Relaxed structures: Bi2InS4I

In Bi2InS4I, every In atom was replaced by Al, Sc, Ga or Y. Each began in the structure of Bi2InS4I, and the atoms and the lattice relaxed within its symmetry.

Bi2InS4I (C2/m), relaxed in PBEsol (GPAW):
{"group": "C2/m", "cell": {"a": 12.514, "b": 3.924, "c": 9.637, "beta": 116.44}, "sites": [["Bi", "4i", 0.2063, 0, 0.7701], ["I", "2d", 0, 0.5, 0.5], ["In", "2a", 0, 0, 0], ["S", "4i", 0.1186, 0.5, 0.9379], ["S", "4i", 0.1658, 0, 0.2763]]}

Bi2ScS4I (C2/m), relaxed in r2SCAN (VASP):
{"group": "C2/m", "cell": {"a": 12.732, "b": 3.882, "c": 9.712, "beta": 116.44}, "sites": [["Bi", "4i", 0.2167, 0, 0.7664], ["I", "2d", 0, 0.5, 0.5], ["S", "4i", 0.1139, 0.5, 0.9426], ["S", "4i", 0.1614, 0, 0.2825], ["Sc", "2a", 0, 0, 0]]}

Bi2GaS4I (C2/m), unstable to distortion according to a learned potential, relaxed in r2SCAN (VASP):
{"group": "C2/m", "cell": {"a": 12.222, "b": 3.92, "c": 10.207, "beta": 117.88}, "sites": [["Bi", "4i", 0.2046, 0, 0.7849], ["Ga", "2a", 0, 0, 0], ["I", "2d", 0, 0.5, 0.5], ["S", "4i", 0.1106, 0.5, 0.9392], ["S", "4i", 0.1559, 0, 0.2449]]}

Bi2YS4I (C2/m), relaxed in r2SCAN (VASP) (doubtful: it relaxed to a cell whose proportions differ from the given one's by over 8%):
{"group": "C2/m", "cell": {"a": 13.199, "b": 3.976, "c": 9.422, "beta": 115.83}, "sites": [["Bi", "4i", 0.2176, 0, 0.7566], ["I", "2d", 0, 0.5, 0.5], ["S", "4i", 0.1217, 0.5, 0.9437], ["S", "4i", 0.1705, 0, 0.3012], ["Y", "2a", 0, 0, 0]]}

Bi2GaS4I (C2/m), held on the lattice of Bi2InS4I, relaxed in PBEsol (GPAW):
{"group": "C2/m", "cell": {"a": 12.512, "b": 3.924, "c": 9.634, "beta": 116.42}, "sites": [["Bi", "4i", 0.2099, 0, 0.7806], ["Ga", "2a", 0, 0, 0], ["I", "2d", 0, 0.5, 0.5], ["S", "4i", 0.1103, 0.5, 0.9343], ["S", "4i", 0.1547, 0, 0.2554]]}

Bi2GaS4I (C2/m), held on the lattice of Bi2InS4I, relaxed in r2SCAN (VASP):
{"group": "C2/m", "cell": {"a": 12.723, "b": 3.954, "c": 9.869, "beta": 116.77}, "sites": [["Bi", "4i", 0.2136, 0, 0.7845], ["Ga", "2a", 0, 0, 0], ["I", "2d", 0, 0.5, 0.5], ["S", "4i", 0.1106, 0.5, 0.9359], ["S", "4i", 0.1524, 0, 0.2479]]}
